Relaxed structures: Pnma Sb2S3(101) on Fm-3m BaF2(111)

2 cells of Sb2S3(101) on 7 of BaF2(111), with [010] along [1-21]; the film is strained by −1.8% and −5.0% in the plane and +2.8% along its normal. The learned potential PET-MAD placed the film on the substrate, for up to three pairs of terminations. DFT then relaxed up to 6 Å on each side of the interface, with the rest of the substrate held and the rest of the film rigid, and the same atoms of each slab alone.

The interface (42 Ba, 84 F, 72 S and 48 Sb atoms), relaxed in r2SCAN+rVV10:
246
Lattice="0 7.5386 0 -15.2334 -3.7693 0 0 0 60.48" pbc="T T F"
F -13.057 -0.002 6.934
F -8.704 -0.002 6.934
F -4.352 -0.002 6.934
F -10.881 3.768 6.934
F -6.528 3.768 6.934
F -2.176 3.768 6.934
F 0 7.537 6.934
Ba -13.06 -2.518 7.759
Ba -10.884 1.251 7.759
Ba -6.532 1.251 7.759
Ba -2.179 1.251 7.759
Ba -8.708 5.02 7.759
Ba -4.355 5.02 7.759
Ba -0.003 5.02 7.759
F -10.882 -1.26 8.667
F -6.529 -1.26 8.667
F -13.058 2.509 8.667
F -8.706 2.509 8.667
F -4.353 2.509 8.667
F -0.001 2.509 8.667
F -2.177 6.278 8.667
F -13.056 -2.511 10.403
F -10.88 1.258 10.403
F -6.528 1.258 10.403
F -2.175 1.258 10.403
F -8.704 5.028 10.403
F -4.352 5.027 10.403
F 0.001 5.027 10.403
Ba -10.886 -1.257 11.313
Ba -6.533 -1.257 11.313
Ba -13.062 2.512 11.313
Ba -8.709 2.512 11.313
Ba -4.357 2.512 11.313
Ba -0.005 2.512 11.313
Ba -2.181 6.282 11.313
F -13.057 0 12.214
F -8.705 0 12.214
F -4.352 0 12.214
F 0 0 12.214
F -10.881 3.769 12.214
F -6.529 3.769 12.214
F -2.176 3.769 12.214
F -10.881 -1.256 13.991
F -6.529 -1.256 13.991
F -13.057 2.513 13.991
F -8.705 2.513 13.991
F -4.352 2.513 13.991
F 0 2.513 13.991
F -2.176 6.282 13.991
Ba -13.057 0 14.88
Ba -8.705 0 14.88
Ba -4.352 0 14.88
Ba 0 0 14.88
Ba -10.881 3.769 14.88
Ba -6.529 3.769 14.88
Ba -2.176 3.769 14.88
F -13.057 -2.513 15.768
F -10.881 1.256 15.768
F -6.529 1.256 15.768
F -2.176 1.256 15.768
F -8.705 5.026 15.768
F -4.352 5.026 15.768
F 0 5.026 15.768
F -13.057 0 17.545
F -8.705 0 17.545
F -4.352 0 17.545
F 0 0 17.545
F -10.881 3.769 17.545
F -6.529 3.769 17.545
F -2.176 3.769 17.545
Ba -13.057 -2.513 18.433
Ba -10.881 1.256 18.433
Ba -6.529 1.256 18.433
Ba -2.176 1.256 18.433
Ba -8.705 5.026 18.433
Ba -4.352 5.026 18.433
Ba 0 5.026 18.433
F -10.881 -1.256 19.322
F -6.529 -1.256 19.322
F -13.057 2.513 19.322
F -8.705 2.513 19.322
F -4.352 2.513 19.322
F 0 2.513 19.322
F -2.176 6.282 19.322
F -13.057 -2.513 21.099
F -10.881 1.256 21.099
F -6.529 1.256 21.099
F -2.176 1.256 21.099
F -8.705 5.026 21.099
F -4.352 5.026 21.099
F 0 5.026 21.099
Ba -15.226 -1.265 21.987
Ba -10.878 -1.26 21.993
Ba -6.517 -1.262 22.026
Ba -13.065 2.504 21.997
Ba -8.711 2.499 21.995
Ba -4.356 2.538 22
Ba -2.18 6.292 21.984
F -13.075 -0.019 22.887
F -8.656 -0.032 22.921
F -0.034 -0.001 22.913
F -4.351 0.068 22.927
F -10.889 3.744 22.854
F -6.526 3.764 22.935
F -2.173 3.78 22.917
F -10.896 -1.32 24.572
F -13.159 2.472 24.605
F -8.661 2.499 24.61
F -0.063 2.504 24.63
F -2.244 6.297 24.62
F -6.319 -1.344 24.746
F -4.321 2.694 24.743
Ba -13.047 -0.043 25.532
Ba -10.929 3.742 25.491
Ba -2.069 3.81 25.546
Ba -8.703 -0.059 25.568
Ba -4.319 0.17 25.569
Ba -6.649 3.714 25.59
Ba -0.036 7.504 25.56
F -10.851 1.187 25.914
F -13.161 -2.582 26.16
F -8.727 4.987 26.172
F -6.532 1.261 26.261
F -15.226 1.246 26.42
F -2.178 1.362 26.547
F -3.431 5.666 27.136
S -11.29 -1.398 28.208
S -11.699 2.39 28.495
S -4.923 0.234 29.06
S -4.992 3.956 29.118
S -8.39 0.444 29.199
S -8.379 4.165 29.244
Sb -3.361 5.843 29.277
Sb -3.322 2.097 29.613
Sb -10.8 0.439 29.829
Sb -10.826 4.281 29.858
Sb -7.516 2.301 30.763
S -1.137 0.315 30.885
S -1.118 4.031 30.899
Sb -7.342 -1.493 31.148
Sb -14.459 -1.593 31.537
Sb -14.382 2.172 31.552
S -9.684 2.287 31.932
S -9.641 -1.469 31.985
S -3.955 2.158 32.014
S -3.877 5.933 32.032
S -12.788 0.322 32.505
S -12.794 4.056 32.507
Sb -2.354 0.257 33.024
S -6.914 0.373 33.049
Sb -2.318 4.095 33.042
S -6.92 4.175 33.015
S -0.273 2.18 33.731
S -0.346 5.948 33.699
Sb -9.223 4.146 33.949
Sb -9.219 0.375 33.953
Sb -13.275 0.361 34.975
Sb -13.275 4.13 34.975
S -11.609 -1.528 35.156
S -11.609 2.241 35.156
Sb -5.986 2.248 35.414
Sb -5.986 6.017 35.414
S -8.482 -1.514 35.696
S -8.482 2.256 35.696
S -3.037 2.257 36.098
S -3.037 6.026 36.098
S -5.997 0.364 37.124
S -5.997 4.133 37.124
S -0.542 0.372 37.525
S -0.542 4.141 37.525
Sb -3.038 0.373 37.809
Sb -3.038 4.143 37.809
S -12.637 0.386 38.076
S -12.637 4.155 38.076
Sb -10.972 -1.504 38.255
Sb -10.972 2.265 38.255
Sb -15.06 -1.541 39.276
Sb -15.06 2.228 39.276
S -8.908 0.369 39.361
S -8.908 4.138 39.361
Sb -6.887 -1.518 39.823
Sb -6.887 2.251 39.823
S -2.145 2.254 40.109
S -2.145 6.023 40.109
S -5.258 0.367 40.708
S -5.258 4.137 40.708
S -11.522 -1.51 40.757
S -11.522 2.259 40.757
S -14.649 -3.398 41.341
S -14.649 0.371 41.341
Sb -9.895 0.377 41.644
Sb -9.895 4.147 41.644
S -7.872 -1.509 42.103
S -7.872 2.26 42.103
Sb -1.731 0.398 42.181
Sb -1.731 4.168 42.181
Sb -5.808 0.361 43.209
Sb -5.808 4.131 43.209
S -4.142 2.241 43.39
S -4.142 6.01 43.39
Sb -13.752 -1.521 43.648
Sb -13.752 2.248 43.648
S -1.016 2.256 43.931
S -1.016 6.025 43.931
S -10.804 -1.512 44.333
S -10.804 2.257 44.333
S -13.763 -3.406 45.359
S -13.763 0.364 45.359
S -8.308 0.372 45.76
S -8.308 4.141 45.76
Sb -10.805 0.373 46.044
Sb -10.805 4.143 46.044
S -5.17 0.386 46.311
S -5.17 4.155 46.311
Sb -3.505 2.265 46.49
Sb -3.505 6.035 46.49
Sb -7.591 -1.509 47.531
Sb -7.591 2.26 47.531
S -1.351 0.384 47.661
S -1.351 4.153 47.661
Sb -14.596 -1.507 48.209
Sb -14.596 2.262 48.209
S -9.918 -1.513 48.345
S -9.918 2.256 48.345
S -4.044 2.266 48.964
S -4.044 6.035 48.964
S -12.954 0.385 49.152
S -12.954 4.154 49.152
S -7.146 0.373 49.509
S -7.146 4.143 49.509
Sb -2.438 0.381 49.868
Sb -2.438 4.15 49.868
Sb -9.399 0.367 50.449
S -0.446 2.269 50.42
Sb -9.399 4.136 50.449
S -0.446 6.038 50.42
Sb -13.5 0.38 51.595
Sb -13.5 4.149 51.595
Sb -6.117 -1.513 51.971
Sb -6.117 2.256 51.971
S -11.917 -1.504 52.065
S -11.917 2.265 52.065
S -8.604 -1.514 52.166
S -8.604 2.255 52.166
S -5.847 0.372 53.58
S -5.847 4.142 53.58

The strained slab of Pnma Sb2S3(101) alone (72 S and 48 Sb atoms), relaxed in r2SCAN+rVV10:
120
Lattice="0 7.5386 0 -15.2334 -3.7693 0 0 0 40.32" pbc="T T F"
S -11.046 -1.52 7.302
S -11.047 2.249 7.301
S -8.279 0.364 8.704
S -8.28 4.134 8.704
S -4.946 0.358 8.791
S -4.947 4.127 8.791
Sb -10.763 0.365 8.91
Sb -10.764 4.134 8.91
Sb -3.367 2.243 9.248
Sb -3.367 6.012 9.249
Sb -7.468 -1.52 10.414
Sb -7.468 2.249 10.414
S -1.164 0.357 10.463
S -1.163 4.126 10.464
Sb -14.395 -1.528 11.016
Sb -14.396 2.242 11.017
S -9.715 -1.52 11.368
S -9.716 2.249 11.368
S -3.903 2.242 11.691
S -3.904 6.012 11.691
S -12.792 0.357 11.936
S -12.791 4.125 11.936
S -6.95 0.364 12.507
S -6.95 4.133 12.507
Sb -2.258 0.36 12.662
Sb -2.259 4.13 12.663
S -0.265 2.241 13.213
S -0.265 6.01 13.214
Sb -9.259 0.367 13.358
Sb -9.26 4.136 13.359
Sb -13.325 0.357 14.41
Sb -13.325 4.127 14.41
S -11.659 -1.532 14.591
S -11.659 2.237 14.591
Sb -6.036 2.244 14.849
Sb -6.036 6.013 14.849
S -8.533 -1.518 15.132
S -8.533 2.252 15.132
S -3.088 2.253 15.534
S -3.088 6.022 15.534
S -6.047 0.36 16.56
S -6.047 4.129 16.56
S -0.592 0.368 16.961
S -0.592 4.137 16.961
Sb -3.088 0.369 17.245
Sb -3.088 4.139 17.245
S -12.688 0.382 17.512
S -12.688 4.151 17.512
Sb -11.022 -1.508 17.691
Sb -11.022 2.261 17.691
Sb -15.111 -1.545 18.711
Sb -15.111 2.224 18.711
S -8.959 0.365 18.797
S -8.959 4.134 18.797
Sb -6.937 -1.522 19.259
Sb -6.937 2.247 19.259
S -2.195 2.25 19.544
S -2.195 6.019 19.544
S -5.309 0.364 20.144
S -5.309 4.133 20.144
S -11.573 -1.514 20.192
S -11.573 2.255 20.192
S -14.7 -3.402 20.776
S -14.7 0.367 20.776
Sb -9.945 0.374 21.08
Sb -9.945 4.143 21.08
S -7.923 -1.513 21.539
S -7.923 2.256 21.539
Sb -1.782 0.394 21.617
Sb -1.782 4.164 21.617
Sb -5.858 0.357 22.645
Sb -5.858 4.127 22.645
S -4.193 2.237 22.826
S -4.193 6.006 22.826
Sb -13.803 -1.525 23.084
Sb -13.803 2.244 23.084
S -1.066 2.252 23.366
S -1.066 6.021 23.366
S -10.854 -1.516 23.768
S -10.854 2.253 23.768
S -13.814 -3.409 24.794
S -13.814 0.36 24.794
S -8.359 0.368 25.195
S -8.359 4.137 25.195
Sb -10.855 0.369 25.479
Sb -10.855 4.139 25.479
S -5.221 0.382 25.746
S -5.221 4.151 25.746
Sb -3.555 2.261 25.925
Sb -3.555 6.031 25.925
Sb -7.642 -1.513 26.966
Sb -7.642 2.256 26.966
S -1.401 0.38 27.097
S -1.401 4.149 27.097
Sb -14.646 -1.511 27.644
Sb -14.646 2.258 27.644
S -9.969 -1.517 27.781
S -9.969 2.253 27.781
S -4.095 2.262 28.399
S -4.095 6.031 28.399
S -13.004 0.381 28.588
S -13.004 4.15 28.588
S -7.197 0.37 28.944
S -7.197 4.139 28.944
Sb -2.489 0.377 29.303
Sb -2.489 4.146 29.303
Sb -9.449 0.363 29.885
S -0.496 2.265 29.856
Sb -9.449 4.132 29.885
S -0.496 6.034 29.856
Sb -13.551 0.376 31.031
Sb -13.551 4.145 31.031
Sb -6.167 -1.517 31.406
Sb -6.167 2.252 31.406
S -11.967 -1.508 31.501
S -11.967 2.261 31.501
S -8.654 -1.518 31.602
S -8.654 2.251 31.602
S -5.898 0.369 33.015
S -5.898 4.138 33.015
